Relaxed structures from a DFT study of one Cu atom on free-standing monolayer 1H-MoTe2 with one Te vacancy in the upper face

They can include metastable forms and reference structures, such as a clean host or a free molecule. Learned potentials proposed many of the starting structures, and made any amorphous part.

A slab (CuMo21Te41, net moment 1 μB), relaxed in r2SCAN+rVV10:
63
Lattice="15.928 3.0653 0 -10.6187 12.2614 0 0 0 18" pbc="T T F"
Te 1.783 3.131 7.147
Te 3.514 12.266 7.143
Te 0.02 0.022 7.15
Te -1.777 3.073 7.199
Te 12.408 3.117 7.201
Te -3.547 6.152 7.246
Te 3.544 6.173 7.235
Te -1.782 9.227 7.235
Te 1.757 9.224 7.228
Te 8.842 9.226 7.25
Te -7.07 12.301 7.181
Te -3.545 12.298 7.238
Te 7.069 12.282 7.187
Te 5.313 3.103 7.267
Te 8.858 3.107 7.251
Te -0.009 6.161 7.255
Te 7.083 6.169 7.255
Te 10.622 6.163 7.276
Te -5.32 9.228 7.261
Te 5.302 9.231 7.264
Te -0.007 12.296 7.256
Mo 1.763 1.122 8.921
Mo 5.235 13.292 8.923
Mo 5.289 1.032 9.031
Mo -3.503 4.105 9.045
Mo 0.006 4.057 8.999
Mo 3.496 4.126 9.025
Mo 10.652 4.097 9.046
Mo 14.223 4.085 8.968
Mo -5.316 7.165 9.047
Mo -1.793 7.19 9.04
Mo 1.784 7.192 9.034
Mo 5.303 7.172 9.049
Mo -0.004 10.229 9.033
Mo -7.131 10.278 9.009
Mo -3.535 10.263 9.039
Mo 3.505 10.285 9.022
Mo 7.08 10.278 9.035
Mo -1.79 13.327 9.042
Mo 1.826 13.338 8.997
Mo 7.097 4.134 9.052
Mo 8.838 7.196 9.06
Cu -10.509 12.234 10.502
Te -1.71 3.017 10.813
Te 1.732 3.049 10.818
Te 5.29 3.095 10.811
Te 8.867 3.097 10.846
Te 12.491 3.086 10.809
Te -0.004 6.129 10.795
Te -3.536 6.15 10.845
Te 3.525 6.154 10.84
Te 10.637 6.156 10.833
Te -5.345 9.247 10.805
Te -1.777 9.229 10.84
Te 1.767 9.235 10.833
Te 5.29 9.251 10.813
Te -7.18 12.315 10.794
Te -3.559 12.297 10.841
Te 0.026 12.309 10.794
Te 3.554 12.35 10.821
Te 7.002 12.375 10.792
Te 7.074 6.168 10.857
Te 8.833 9.249 10.85

A slab (CuMo21Te41, net moment 1 μB), relaxed in r2SCAN+rVV10:
63
Lattice="15.928 3.0653 0 -10.6187 12.2614 0 0 0 18" pbc="T T F"
Cu 14.162 4.084 6.59
Te -10.459 12.17 7.606
Te 12.258 2.993 7.684
Te 1.811 3.108 7.68
Te -1.772 3.214 7.68
Te 3.523 12.207 7.676
Te 7.092 12.218 7.743
Te -7.033 12.272 7.74
Te 5.316 3.074 7.81
Te 8.809 3.068 7.798
Te 3.55 6.145 7.801
Te 7.073 6.138 7.818
Te 10.594 6.144 7.779
Te -3.566 6.162 7.79
Te 0.016 6.178 7.783
Te -5.312 9.199 7.799
Te -1.786 9.192 7.797
Te 1.764 9.193 7.792
Te 5.308 9.187 7.809
Te 8.844 9.196 7.806
Te -0.036 12.219 7.784
Te -3.541 12.258 7.798
Mo 1.734 1.086 9.424
Mo 14.233 4.047 9.358
Mo 5.232 13.285 9.426
Mo 0.036 4.069 9.51
Mo 1.803 13.257 9.51
Mo 5.307 1.022 9.587
Mo 3.51 4.082 9.575
Mo 7.078 4.098 9.612
Mo 10.625 4.096 9.553
Mo -1.78 7.147 9.587
Mo 12.385 7.144 9.551
Mo -5.32 7.155 9.602
Mo 1.782 7.163 9.595
Mo 5.302 7.152 9.613
Mo 8.853 7.158 9.603
Mo -7.105 10.235 9.556
Mo -3.543 10.22 9.6
Mo -0.007 10.198 9.593
Mo 3.528 10.249 9.571
Mo 7.073 10.222 9.59
Mo -1.774 13.285 9.591
Te 12.539 3.068 11.247
Te -1.698 2.935 11.251
Te 1.713 2.994 11.34
Te -7.203 12.296 11.31
Te 3.57 12.346 11.342
Te 6.986 12.358 11.309
Te 5.285 3.063 11.384
Te 8.883 3.071 11.383
Te -3.537 6.099 11.379
Te 0.001 6.089 11.352
Te 3.526 6.111 11.396
Te 7.082 6.14 11.41
Te 10.649 6.116 11.37
Te -5.348 9.218 11.377
Te -1.777 9.185 11.394
Te 1.78 9.211 11.388
Te 5.292 9.223 11.385
Te 8.835 9.214 11.402
Te -3.551 12.266 11.393
Te 0.034 12.276 11.351

A slab (CuMo21Te41, net moment 1 μB), relaxed in r2SCAN+rVV10:
63
Lattice="15.928 3.0653 0 -10.6187 12.2614 0 0 0 18" pbc="T T F"
Cu -8.782 11.209 6.431
Te 15.873 3.054 7.729
Te 1.766 3.039 7.905
Te -1.8 3.111 7.862
Te 12.38 3.09 7.919
Te -3.546 6.142 7.947
Te 0 6.146 7.941
Te -5.298 9.199 7.928
Te 3.535 12.245 7.886
Te 7.085 12.204 7.866
Te -7.092 12.313 7.933
Te -3.524 12.271 7.95
Te -0.002 12.266 7.94
Te 5.324 3.083 7.966
Te 8.849 3.07 7.968
Te 3.534 6.104 7.972
Te 7.082 6.122 7.979
Te 10.612 6.133 7.958
Te -1.768 9.207 7.954
Te 1.773 9.196 7.955
Te 5.296 9.154 7.953
Te 8.857 9.168 7.952
Mo 1.596 0.96 9.628
Mo 14.264 4.142 9.593
Mo 5.349 13.347 9.577
Mo 5.318 1.035 9.739
Mo 3.516 4.038 9.748
Mo -3.526 4.086 9.73
Mo -0.013 4.059 9.691
Mo 10.629 4.096 9.744
Mo -5.32 7.162 9.74
Mo -1.776 7.156 9.742
Mo -7.1 10.221 9.685
Mo -3.55 10.23 9.743
Mo 0.006 10.23 9.746
Mo 3.557 10.23 9.731
Mo 7.072 10.203 9.725
Mo 1.793 13.29 9.702
Mo 7.084 4.084 9.775
Mo 5.303 7.131 9.767
Mo 1.767 7.151 9.752
Mo 8.855 7.154 9.766
Mo -1.764 13.283 9.754
Te 12.537 3.1 11.449
Te 1.676 2.939 11.493
Te -1.72 2.996 11.5
Te -3.542 6.126 11.533
Te -0.008 6.095 11.517
Te 3.515 6.091 11.548
Te 10.646 6.13 11.547
Te -5.348 9.223 11.515
Te -1.771 9.204 11.536
Te 1.786 9.215 11.537
Te 5.307 9.205 11.539
Te 8.835 9.218 11.544
Te -7.214 12.267 11.456
Te -3.552 12.267 11.547
Te 0.04 12.285 11.53
Te 7.026 12.341 11.467
Te 3.63 12.366 11.46
Te 5.294 3.048 11.558
Te 8.881 3.062 11.558
Te 7.082 6.129 11.569

A slab (CuMo21Te41, net moment 1 μB), relaxed in r2SCAN+rVV10:
63
Lattice="15.928 3.0653 0 -10.6187 12.2614 0 0 0 18" pbc="T T F"
Cu -0.011 2.119 6.429
Te -10.582 12.22 7.729
Te -1.809 3.027 7.937
Te 1.813 3.098 7.872
Te 12.413 3.076 7.908
Te -0.01 6.139 7.93
Te -5.315 9.193 7.942
Te 3.515 12.214 7.868
Te 7.057 12.243 7.927
Te -7.064 12.266 7.889
Te -0.015 12.255 7.942
Te 5.351 3.075 7.954
Te 8.873 3.075 7.976
Te -3.558 6.14 7.953
Te 7.082 6.138 7.983
Te 10.594 6.136 7.968
Te 3.557 6.152 7.956
Te -1.782 9.193 7.957
Te 1.762 9.185 7.951
Te 5.309 9.191 7.961
Te 8.842 9.195 7.972
Te -3.543 12.266 7.959
Mo 1.693 1.021 9.581
Mo 14.301 3.965 9.631
Mo 5.203 13.354 9.6
Mo 5.288 1.033 9.734
Mo 0.005 4.069 9.688
Mo 3.556 4.088 9.729
Mo -1.776 7.137 9.745
Mo 1.764 7.138 9.743
Mo 12.369 7.154 9.742
Mo -7.097 10.235 9.706
Mo -3.556 10.217 9.749
Mo -0.001 10.214 9.745
Mo 3.534 10.23 9.735
Mo 7.062 10.221 9.749
Mo 1.797 13.286 9.693
Mo 7.097 4.092 9.77
Mo 10.672 4.094 9.751
Mo -5.315 7.16 9.757
Mo 5.303 7.159 9.769
Mo 8.849 7.158 9.778
Mo -1.766 13.282 9.755
Te -1.71 2.945 11.457
Te 1.726 2.979 11.469
Te 12.544 3.048 11.496
Te 5.301 3.06 11.544
Te -3.54 6.118 11.549
Te -0.006 6.084 11.519
Te 3.525 6.108 11.546
Te -5.351 9.219 11.535
Te -1.778 9.191 11.538
Te 1.772 9.197 11.536
Te -7.216 12.287 11.465
Te -3.565 12.268 11.539
Te 0.032 12.274 11.522
Te 3.572 12.34 11.505
Te 6.972 12.374 11.451
Te 8.894 3.065 11.55
Te 7.077 6.135 11.571
Te 10.64 6.127 11.562
Te 5.294 9.22 11.553
Te 8.835 9.226 11.562

A slab (CuMo21Te41, net moment 1 μB), relaxed in r2SCAN+rVV10:
63
Lattice="15.928 3.0653 0 -10.6187 12.2614 0 0 0 18" pbc="T T F"
Te -1.783 3.1 7.144
Te 7.099 12.232 7.147
Te 5.288 15.314 7.148
Te 1.775 3.039 7.203
Te 8.847 3.071 7.25
Te 12.381 3.078 7.187
Te -3.539 6.143 7.229
Te -1.767 9.207 7.235
Te 1.774 9.199 7.239
Te 8.853 9.186 7.235
Te -7.101 12.28 7.202
Te -3.549 12.272 7.247
Te 3.54 12.25 7.182
Te 5.304 3.062 7.276
Te 0.004 6.135 7.255
Te 3.541 6.118 7.252
Te 7.08 6.123 7.256
Te 10.622 6.134 7.263
Te -5.309 9.204 7.254
Te 5.309 9.19 7.267
Te 0.002 12.27 7.26
Mo 14.174 4.161 8.923
Mo 5.37 13.257 8.921
Mo 1.701 0.982 8.97
Mo -0.011 4.028 8.998
Mo -3.495 4.096 9.022
Mo 3.502 4.069 9.047
Mo 10.639 4.071 9.035
Mo -5.313 7.136 9.034
Mo -1.787 7.165 9.033
Mo 1.787 7.163 9.043
Mo 8.841 7.163 9.049
Mo -7.138 10.242 8.999
Mo -3.526 10.233 9.039
Mo 0.006 10.208 9.039
Mo 3.529 10.246 9.031
Mo 7.104 10.251 9.025
Mo -5.343 13.259 9.045
Mo -1.785 13.298 9.047
Mo 1.817 13.313 9.009
Mo 7.091 4.089 9.06
Mo 5.31 7.131 9.053
Cu 5.198 15.259 10.506
Te -1.731 3.023 10.821
Te 1.706 2.983 10.809
Te 5.292 3.053 10.835
Te 12.494 3.09 10.792
Te -3.535 6.129 10.832
Te -0.002 6.1 10.795
Te 3.527 6.115 10.847
Te 10.645 6.134 10.814
Te -5.339 9.215 10.796
Te -1.768 9.201 10.84
Te 1.78 9.211 10.841
Te 5.314 9.215 10.812
Te 8.846 9.212 10.84
Te -7.183 12.249 10.813
Te -3.555 12.263 10.844
Te 0.031 12.282 10.806
Te 3.607 12.339 10.794
Te 7.054 12.317 10.819
Te 8.872 3.067 10.85
Te 7.083 6.131 10.856

A slab (CuMo21Te41, net moment 1 μB), relaxed in r2SCAN+rVV10:
63
Lattice="15.928 3.0653 0 -10.6187 12.2614 0 0 0 18" pbc="T T F"
Te -10.348 12.222 6.787
Te 12.15 3.041 7.014
Te 7.268 12.147 6.96
Te -0.123 12.215 7.143
Te -6.985 12.28 7.119
Te -5.208 9.176 7.18
Te 5.283 9.234 7.213
Te 8.882 9.168 7.23
Te -3.556 12.286 7.245
Te 3.545 12.41 7.168
Te 5.242 3.108 7.278
Te 8.77 3.095 7.26
Te -3.489 6.084 7.312
Te -0.024 6.072 7.348
Te 3.489 6.129 7.323
Te 7.039 6.156 7.282
Te 10.637 6.184 7.262
Te -1.738 9.165 7.29
Te 1.768 9.23 7.265
Te 1.674 3.043 7.366
Te -1.818 2.701 7.735
Mo 3.674 14.943 8.624
Mo 5.713 13.337 8.708
Mo 1.79 0.775 8.912
Mo -7.039 10.22 8.902
Mo 1.512 13.338 8.917
Mo 5.271 1.037 9.034
Mo 10.552 4.168 9.026
Mo -5.3 7.185 9.024
Mo -3.528 10.238 9.033
Mo 3.559 10.341 8.98
Mo 7.089 10.276 8.959
Mo -1.781 13.28 9.034
Mo 3.501 4.063 9.114
Mo 7.023 4.103 9.075
Mo -1.757 7.15 9.125
Mo 1.738 7.206 9.099
Mo 5.279 7.22 9.062
Mo 8.837 7.162 9.062
Mo 0.012 10.286 9.054
Mo 12.303 7.185 9.176
Mo -0.033 4.134 9.25
Cu -0.528 1.518 9.978
Te 3.679 12.667 10.517
Te 12.565 3.284 10.642
Te 7.121 12.363 10.743
Te 8.84 3.075 10.832
Te -5.325 9.237 10.79
Te 1.828 9.333 10.833
Te 5.301 9.333 10.794
Te 8.819 9.256 10.8
Te -7.131 12.177 10.799
Te -3.567 12.282 10.828
Te 1.732 2.847 10.868
Te 5.28 3.052 10.885
Te 10.541 6.14 10.909
Te -3.595 6.216 10.908
Te 3.514 6.16 10.871
Te 7.033 6.173 10.854
Te -1.758 9.253 10.853
Te -0.007 12.327 10.878
Te 0.02 6.223 10.971
Te -1.862 3.349 11.212

A slab (CuMo21Te41, net moment 1 μB), relaxed in r2SCAN+rVV10:
63
Lattice="15.928 3.0653 0 -10.6187 12.2614 0 0 0 18" pbc="T T F"
Te -1.824 3.392 7.013
Te -10.467 12.175 6.995
Te 7.234 12.178 7.112
Te 10.569 6.128 7.246
Te 0.046 6.317 7.172
Te -6.963 12.228 7.16
Te -0.107 12.246 7.247
Te 1.777 3.03 7.283
Te 5.278 3.084 7.294
Te 8.798 3.068 7.343
Te 12.305 3.08 7.311
Te 7.038 6.148 7.342
Te -3.542 6.206 7.252
Te 3.525 6.181 7.326
Te -5.241 9.194 7.263
Te -1.759 9.244 7.315
Te 8.864 9.179 7.317
Te 1.799 9.302 7.339
Te 5.287 9.262 7.32
Te -3.56 12.293 7.317
Te 3.538 12.418 7.401
Cu -0.491 1.814 8.448
Mo 1.876 0.735 8.937
Mo -0.012 4.331 8.948
Mo 5.69 13.307 8.933
Mo 12.3 7.192 8.998
Mo -7.046 10.223 9.018
Mo 5.243 1.026 9.094
Mo 3.529 4.101 9.083
Mo 7.015 4.078 9.123
Mo 10.556 4.162 9.108
Mo 8.855 7.14 9.106
Mo -5.283 7.185 9.084
Mo -1.728 7.166 9.062
Mo 1.743 7.224 9.106
Mo 5.287 7.223 9.125
Mo -3.55 10.245 9.1
Mo -0.006 10.282 9.123
Mo 3.568 10.323 9.129
Mo 7.09 10.273 9.076
Mo -1.796 13.26 9.129
Mo 1.482 13.274 9.118
Mo 3.662 14.883 9.08
Te -1.742 2.793 10.452
Te 1.657 2.916 10.688
Te -3.504 6.108 10.848
Te 3.665 12.585 10.775
Te 5.231 3.066 10.912
Te 8.808 3.08 10.903
Te 12.314 3.069 10.926
Te 3.501 6.146 10.891
Te 0.001 6.157 10.907
Te 7.054 6.152 10.901
Te 10.642 6.167 10.904
Te -5.306 9.209 10.878
Te -1.779 9.194 10.88
Te 8.857 9.219 10.869
Te 1.794 9.283 10.911
Te 5.323 9.287 10.913
Te -7.142 12.2 10.901
Te -3.605 12.279 10.904
Te 7.159 12.332 10.907
Te -0.1 12.24 11.005

A slab (CuMo21Te41, net moment 1 μB), relaxed in r2SCAN+rVV10:
63
Lattice="15.928 3.0653 0 -10.6187 12.2614 0 0 0 18" pbc="T T F"
Te 15.76 3.156 7.044
Te 1.773 3.224 7.145
Te 7.09 12.054 7.142
Te 3.404 12.175 7.141
Te -6.903 12.358 7.139
Te -5.206 9.129 7.222
Te -1.812 3.086 7.283
Te 5.328 3.127 7.325
Te 12.342 3.088 7.291
Te -3.54 6.112 7.343
Te -0.025 6.166 7.317
Te 3.537 6.158 7.334
Te 8.874 9.148 7.335
Te -1.766 9.198 7.33
Te 1.738 9.183 7.325
Te 5.271 9.161 7.317
Te -3.504 12.266 7.317
Te -0.04 12.264 7.32
Te 8.835 3.084 7.361
Te 7.084 6.148 7.37
Te 10.613 6.123 7.367
Cu -8.881 11.256 8.111
Mo 1.661 1.279 8.895
Mo 5.034 13.236 8.893
Mo 14.203 4.064 9.003
Mo -6.923 10.128 8.991
Mo 5.344 1.066 9.08
Mo -3.53 4.074 9.142
Mo 0.004 4.077 9.06
Mo 3.489 4.088 9.097
Mo 10.624 4.078 9.149
Mo -5.305 7.168 9.122
Mo -1.785 7.159 9.13
Mo 1.756 7.152 9.126
Mo 5.288 7.161 9.147
Mo -3.558 10.209 9.109
Mo -0.009 10.228 9.125
Mo 7.06 10.161 9.086
Mo 3.512 10.256 9.09
Mo -1.781 13.287 9.138
Mo 1.785 13.278 9.063
Mo 7.068 4.111 9.158
Mo 8.862 7.154 9.166
Te -7.217 12.293 10.681
Te 6.985 12.363 10.682
Te -1.7 2.966 10.873
Te 1.699 3.035 10.899
Te 5.266 3.063 10.911
Te 8.851 3.064 10.948
Te 12.512 3.053 10.87
Te -3.543 6.123 10.93
Te -0.017 6.102 10.899
Te 3.511 6.114 10.922
Te -5.311 9.2 10.933
Te -1.782 9.209 10.919
Te 1.77 9.211 10.907
Te 5.283 9.235 10.911
Te 8.831 9.231 10.927
Te -3.577 12.265 10.911
Te 0.021 12.287 10.903
Te 3.533 12.328 10.899
Te 7.066 6.15 10.956
Te 10.64 6.119 10.955
